Relaxed structures: R-3m KPrS2(10-14) on Fd-3m Si(110)

4 cells of KPrS2(10-14) on 7 of Si(110), with [12-3-1] along [1-11]; the film is strained by +3.3% and −4.2% in the plane and +0.6% along its normal. The learned potential PET-MAD placed the film on the substrate, for up to three pairs of terminations. DFT then relaxed up to 6 Å on each side of the interface, with the rest of the substrate held and the rest of the film rigid, and the same atoms of each slab alone.

The interface (14 H, 24 K, 24 Pr, 48 S and 168 Si atoms), relaxed in r2SCAN+rVV10:
278
Lattice="-7.6806 5.431 0 -11.5209 -10.862 0 0 0 56" pbc="T T F"
H -11.513 -8.639 7.576
H -17.27 -6.281 7.576
H -13.43 -6.282 7.576
H -9.589 -6.282 7.576
H -15.353 -3.208 7.576
H -11.513 -3.208 7.576
H -7.673 -3.208 7.576
H -3.832 -3.208 7.576
H -13.43 -0.85 7.576
H -9.589 -0.851 7.576
H -5.749 -0.85 7.576
H -1.909 -0.85 7.576
H -7.673 2.223 7.576
H -3.832 2.223 7.576
Si -11.513 -9.507 8.792
Si -17.274 -5.411 8.791
Si -13.434 -5.411 8.791
Si -9.593 -5.411 8.791
Si -5.753 -5.411 8.791
Si -15.353 -4.076 8.792
Si -11.513 -4.076 8.792
Si -7.672 -4.076 8.792
Si -9.593 0.02 8.791
Si -5.753 0.02 8.791
Si -1.913 0.02 8.791
Si -11.513 1.355 8.792
Si -7.672 1.355 8.792
Si -3.832 1.355 8.792
Si -15.355 -8.139 10.692
Si -11.515 -8.139 10.692
Si -17.275 -6.785 10.691
Si -13.434 -6.785 10.691
Si -9.594 -6.785 10.691
Si -15.355 -2.708 10.692
Si -11.515 -2.708 10.692
Si -7.675 -2.708 10.692
Si -3.834 -2.708 10.692
Si -13.434 -1.354 10.691
Si -9.594 -1.354 10.691
Si -5.754 -1.354 10.691
Si -1.913 -1.354 10.691
Si -7.675 2.723 10.692
Si -11.517 -9.503 12.604
Si -17.279 -5.427 12.606
Si -13.439 -5.427 12.606
Si -9.598 -5.427 12.606
Si -5.758 -5.427 12.606
Si -15.357 -4.072 12.604
Si -11.517 -4.072 12.604
Si -7.677 -4.072 12.604
Si -9.598 0.004 12.606
Si -5.758 0.004 12.606
Si -1.918 0.004 12.606
Si -11.517 1.359 12.604
Si -7.677 1.359 12.604
Si -3.836 1.359 12.604
Si -11.521 -8.146 14.519
Si -13.441 -6.789 14.519
Si -9.601 -6.789 14.519
Si -15.361 -2.715 14.519
Si -11.521 -2.715 14.519
Si -7.681 -2.716 14.519
Si -3.84 -2.716 14.519
Si -13.441 -1.358 14.519
Si -9.601 -1.358 14.519
Si -5.76 -1.358 14.519
Si -1.92 -1.358 14.519
Si -7.681 2.716 14.519
Si -3.84 2.716 14.519
Si -5.76 4.073 14.519
Si -11.521 -9.504 16.439
Si -17.281 -5.431 16.439
Si -13.441 -5.431 16.439
Si -9.601 -5.431 16.439
Si -5.76 -5.431 16.439
Si -15.361 -4.073 16.439
Si -11.521 -4.073 16.439
Si -7.681 -4.073 16.439
Si -9.601 0 16.439
Si -5.76 0 16.439
Si -1.92 0 16.439
Si -11.521 1.358 16.439
Si -7.681 1.358 16.439
Si -3.84 1.358 16.439
Si -11.521 -8.146 18.359
Si -13.441 -6.789 18.359
Si -9.601 -6.789 18.359
Si -15.361 -2.715 18.359
Si -11.521 -2.715 18.359
Si -7.681 -2.716 18.359
Si -3.84 -2.716 18.359
Si -13.441 -1.358 18.359
Si -9.601 -1.358 18.359
Si -5.76 -1.358 18.359
Si -1.92 -1.358 18.359
Si -7.681 2.716 18.359
Si -3.84 2.716 18.359
Si -5.76 4.073 18.359
Si -11.521 -9.504 20.279
Si -17.281 -5.431 20.279
Si -13.441 -5.431 20.279
Si -9.601 -5.431 20.279
Si -5.76 -5.431 20.279
Si -15.361 -4.073 20.279
Si -11.521 -4.073 20.279
Si -7.681 -4.073 20.279
Si -9.601 0 20.279
Si -5.76 0 20.279
Si -1.92 0 20.279
Si -11.521 1.358 20.279
Si -7.681 1.358 20.279
Si -3.84 1.358 20.279
Si -11.521 -8.146 22.2
Si -13.441 -6.789 22.2
Si -9.601 -6.789 22.2
Si -15.361 -2.715 22.2
Si -11.521 -2.715 22.2
Si -7.681 -2.716 22.2
Si -3.84 -2.716 22.2
Si -13.441 -1.358 22.2
Si -9.601 -1.358 22.2
Si -5.76 -1.358 22.2
Si -1.92 -1.358 22.2
Si -7.681 2.716 22.2
Si -3.84 2.716 22.2
Si -5.76 4.073 22.2
Si -11.521 -9.504 24.12
Si -17.281 -5.431 24.12
Si -13.441 -5.431 24.12
Si -9.601 -5.431 24.12
Si -5.76 -5.431 24.12
Si -15.361 -4.073 24.12
Si -11.521 -4.073 24.12
Si -7.681 -4.073 24.12
Si -9.601 0 24.12
Si -5.76 0 24.12
Si -1.92 0 24.12
Si -11.521 1.358 24.12
Si -7.681 1.358 24.12
Si -3.84 1.358 24.12
Si -11.534 -8.108 26.009
Si -13.462 -6.786 26.027
Si -9.605 -6.776 26.046
Si -15.357 -2.694 26.04
Si -3.859 -2.698 26.016
Si -13.422 -1.368 26.039
Si -1.93 -1.352 26.046
Si -7.673 2.725 26.049
Si -5.748 4.058 26.002
Si -11.505 -2.737 26.06
Si -7.669 -2.739 26.055
Si -9.578 -1.38 26.052
Si -5.771 -1.334 26.118
Si -3.844 2.693 26.07
Si -17.294 -5.367 27.822
Si -11.543 -9.539 27.888
Si -13.461 -5.418 27.919
Si -5.768 -5.425 27.948
Si -15.361 -4.069 27.95
Si -9.605 0.11 27.925
Si -11.54 1.377 27.909
Si -9.641 -5.492 28.011
Si -11.545 -4.082 27.993
Si -7.722 -4.131 27.95
Si -1.943 0.004 27.963
Si -7.625 1.35 28.017
Si -3.855 1.367 28.045
Si -5.716 -0.039 28.162
Si -9.559 -1.694 29.337
Si -11.406 -7.827 29.417
Si -7.631 3.252 29.362
Si -15.414 -7.923 29.802
Si -13.452 -1.393 29.833
Si -13.367 -6.693 29.862
Si -17.239 -6.454 29.864
Si -3.638 -2.897 29.888
Si -15.366 -2.787 29.914
Si -7.655 -2.817 29.87
Si -11.491 -2.807 29.971
Si -5.619 -1.655 29.964
Si -1.958 -1.224 29.972
Si -9.516 -6.676 30.075
S -6.206 -5.689 31.727
K -7.939 0.616 31.694
S -15.131 -3.955 31.85
S -4.46 2.349 31.923
S -5.59 -1.308 32.219
K -8.885 -3.808 32.591
Pr -3.015 0.01 32.623
Pr -11.808 1.446 32.709
Pr -13.895 -6.636 32.755
Pr -12.665 -2.659 32.751
K -6.83 4.661 32.836
K -9.701 -7.615 33.041
S -12.416 -9.036 33.056
S -10.402 -0.957 33.07
S -11.557 -5.182 33.184
S -9.432 2.94 33.153
S -3.369 0.116 35.53
S -4.387 -3.935 35.619
S -12.992 -2.561 35.63
S -14.04 -6.662 35.681
K -6.319 -1.588 35.651
Pr -12.549 -9.088 35.9
Pr -11.602 -5.016 35.941
Pr -10.544 -0.93 35.889
K -5.381 2.365 35.882
Pr -9.647 3.111 35.914
K -7.201 -5.675 35.992
K -15.883 -4.323 36.009
S -10.121 -7.445 36.115
S -9.169 -3.403 36.065
S -8.191 0.701 36.134
S -7.214 4.794 36.075
S -12.502 -9.092 38.795
S -11.541 -5.019 38.795
S -10.581 -0.946 38.795
S -9.621 3.128 38.795
Pr -10.08 -7.412 38.964
K -14.402 -6.733 38.963
K -4.802 -4.017 38.963
Pr -9.12 -3.338 38.964
K -13.442 -2.659 38.963
K -3.842 0.056 38.963
Pr -8.16 0.735 38.964
Pr -7.2 4.808 38.964
S -7.657 -5.729 39.132
S -16.298 -4.371 39.132
S -6.697 -1.655 39.132
S -5.737 2.418 39.132
S -10.032 -7.368 41.846
S -9.072 -3.295 41.846
S -8.112 0.778 41.846
S -7.152 4.852 41.846
K -12.893 -9.082 42.014
Pr -7.611 -5.688 42.015
K -11.933 -5.009 42.014
Pr -16.251 -4.33 42.015
Pr -6.651 -1.615 42.015
K -10.973 -0.935 42.014
Pr -5.691 2.459 42.015
K -10.013 3.138 42.014
S -14.788 -6.72 42.184
S -5.187 -4.005 42.184
S -13.828 -2.647 42.184
S -4.227 0.069 42.184
S -7.51 -5.657 44.936
S -16.151 -4.299 44.936
S -6.55 -1.584 44.936
S -5.59 2.49 44.936
K -10.37 -7.41 45.091
Pr -14.718 -6.719 45.108
Pr -5.118 -4.003 45.108
K -9.41 -3.337 45.091
Pr -13.758 -2.645 45.108
Pr -4.158 0.07 45.108
K -8.45 0.736 45.091
K -7.49 4.81 45.091
S -13.235 -9.147 45.21
S -12.275 -5.074 45.21
S -2.674 -2.358 45.21
S -11.315 -1.001 45.21
Pr -13.052 -9.158 48.021
S -14.542 -6.723 47.979
Pr -12.091 -5.085 48.021
S -4.941 -4.008 47.979
S -13.582 -2.65 47.979
Pr -11.131 -1.012 48.021
S -3.982 0.066 47.979
Pr -10.171 3.062 48.021
K -7.878 -5.75 48.219
K -16.518 -4.392 48.219
K -6.918 -1.676 48.219
K -5.958 2.397 48.219
S -10.779 -7.499 48.275
S -9.819 -3.426 48.275
S -8.859 0.648 48.275
S -7.899 4.721 48.275

The strained slab of R-3m KPrS2(10-14) alone (24 K, 24 Pr and 48 S atoms), relaxed in r2SCAN+rVV10:
96
Lattice="-7.6806 5.431 0 -11.5209 -10.862 0 0 0 28.8" pbc="T T F"
K -9.655 -7.387 6.662
K -18.293 -6.027 6.661
S -6.724 -5.632 6.659
S -15.365 -4.274 6.658
K -8.692 -3.311 6.662
S -5.764 -1.559 6.659
K -7.733 0.761 6.663
S -4.804 2.515 6.659
S -12.586 -9.13 6.948
S -11.626 -5.057 6.948
S -10.666 -0.984 6.948
S -9.706 3.09 6.948
Pr -14.064 -6.697 6.975
Pr -4.464 -3.981 6.975
Pr -13.104 -2.623 6.975
Pr -3.503 0.092 6.975
S -13.892 -6.695 9.731
S -4.291 -3.98 9.732
S -12.932 -2.622 9.731
S -3.331 0.093 9.732
Pr -12.417 -9.129 9.807
K -7.192 -5.727 9.831
Pr -11.457 -5.055 9.807
K -15.834 -4.37 9.829
K -6.234 -1.655 9.831
Pr -10.497 -0.982 9.807
K -5.274 2.418 9.83
Pr -9.537 3.091 9.807
S -10.05 -7.478 9.976
S -9.09 -3.404 9.976
S -8.13 0.669 9.975
S -7.17 4.742 9.975
S -12.406 -9.128 12.703
S -11.446 -5.055 12.703
S -10.486 -0.981 12.703
S -9.526 3.092 12.703
Pr -9.985 -7.447 12.873
K -14.307 -6.768 12.872
K -4.707 -4.053 12.872
Pr -9.025 -3.374 12.873
K -13.347 -2.695 12.872
K -3.747 0.02 12.872
Pr -8.065 0.699 12.873
Pr -7.105 4.772 12.873
S -7.562 -5.764 13.041
S -16.203 -4.407 13.041
S -6.602 -1.691 13.041
S -5.642 2.382 13.041
S -9.937 -7.404 15.755
S -8.977 -3.331 15.755
S -8.017 0.743 15.755
S -7.056 4.816 15.755
K -12.798 -9.118 15.923
Pr -7.516 -5.724 15.924
K -11.838 -5.044 15.923
Pr -16.156 -4.366 15.924
Pr -6.556 -1.65 15.924
K -10.878 -0.971 15.923
Pr -5.596 2.423 15.924
K -9.918 3.102 15.923
S -14.693 -6.756 16.092
S -5.092 -4.04 16.092
S -13.733 -2.683 16.092
S -4.132 0.033 16.092
S -7.415 -5.693 18.844
S -16.056 -4.335 18.844
S -6.455 -1.62 18.844
S -5.495 2.454 18.844
K -10.275 -7.446 18.999
Pr -14.623 -6.754 19.016
Pr -5.023 -4.039 19.016
K -9.315 -3.373 18.999
Pr -13.663 -2.681 19.016
Pr -4.063 0.034 19.016
K -8.355 0.701 18.999
K -7.395 4.774 18.999
S -13.14 -9.183 19.119
S -12.18 -5.11 19.119
S -2.579 -2.394 19.119
S -11.22 -1.036 19.119
Pr -12.956 -9.194 21.93
S -14.447 -6.759 21.887
Pr -11.996 -5.121 21.93
S -4.846 -4.043 21.887
S -13.487 -2.686 21.887
Pr -11.036 -1.047 21.93
S -3.886 0.03 21.887
Pr -10.076 3.026 21.93
K -7.783 -5.785 22.127
K -16.423 -4.428 22.127
K -6.823 -1.712 22.127
K -5.863 2.361 22.127
S -10.684 -7.535 22.184
S -9.724 -3.461 22.184
S -8.764 0.612 22.184
S -7.804 4.685 22.184
